Relaxed structures: Fm-3m Pt(110) on Fm-3m PrH2(110)

2 cells of Pt(110) on 1 of PrH2(110), with [001] along [1-10]; the film is strained by −0.4% and −0.4% in the plane and +0.9% along its normal. The learned potential PET-MAD placed the film on the substrate, for up to three pairs of terminations. DFT then relaxed up to 6 Å on each side of the interface, with the rest of the substrate held and the rest of the film rigid, and the same atoms of each slab alone.

The interface (H12Pr6Pt18), relaxed in r2SCAN+rVV10:
36
Lattice="3.9185 0 0 0 5.5415 0 0 0 35.84" pbc="T T F"
H 3.918 1.442 6.567
H 3.915 4.101 6.576
Pr 1.961 2.776 6.811
Pr 3.914 0.002 8.6
H 1.95 1.394 8.634
H 1.953 4.153 8.632
H 3.914 1.355 10.643
Pr 1.958 2.773 10.649
H 3.912 4.19 10.643
H 1.963 1.396 12.532
H 1.963 4.099 12.598
Pr 0.002 5.524 12.597
H 0.013 1.5 14.491
H 0.013 4.021 14.53
H 1.976 0.194 14.59
Pr 1.972 2.673 14.558
Pr 0.018 0.038 16.388
H 1.978 4.067 16.43
Pt 1.979 1.335 18.058
Pt 1.979 3.986 18.051
Pt 0.02 5.43 19.396
Pt 0.02 2.633 19.475
Pt 1.98 4.037 20.805
Pt 1.98 1.244 20.868
Pt 0.021 2.634 22.249
Pt 0.021 5.394 22.247
Pt 1.98 1.235 23.648
Pt 1.98 4.006 23.648
Pt 0.021 2.62 25.022
Pt 0.021 5.391 25.022
Pt 1.981 1.234 26.42
Pt 1.981 4.005 26.42
Pt 0.025 2.618 27.919
Pt 0.025 5.389 27.919
Pt 1.986 1.231 29.114
Pt 1.986 4.002 29.114

The strained slab of Fm-3m Pt(110) alone (Pt18), relaxed in r2SCAN+rVV10:
18
Lattice="3.9185 0 0 0 5.5415 0 0 0 24" pbc="T T F"
Pt 1.994 1.161 6.565
Pt 1.994 3.932 6.565
Pt 0.034 2.547 7.761
Pt 0.034 5.317 7.761
Pt 1.992 1.162 9.253
Pt 1.992 3.933 9.253
Pt 0.032 2.547 10.616
Pt 0.032 5.318 10.616
Pt 1.99 1.163 12.009
Pt 1.99 3.933 12.009
Pt 0.031 2.547 13.383
Pt 0.031 5.318 13.383
Pt 1.991 1.162 14.78
Pt 1.991 3.933 14.78
Pt 0.036 2.545 16.28
Pt 0.036 5.316 16.28
Pt 1.997 1.159 17.475
Pt 1.997 3.93 17.475
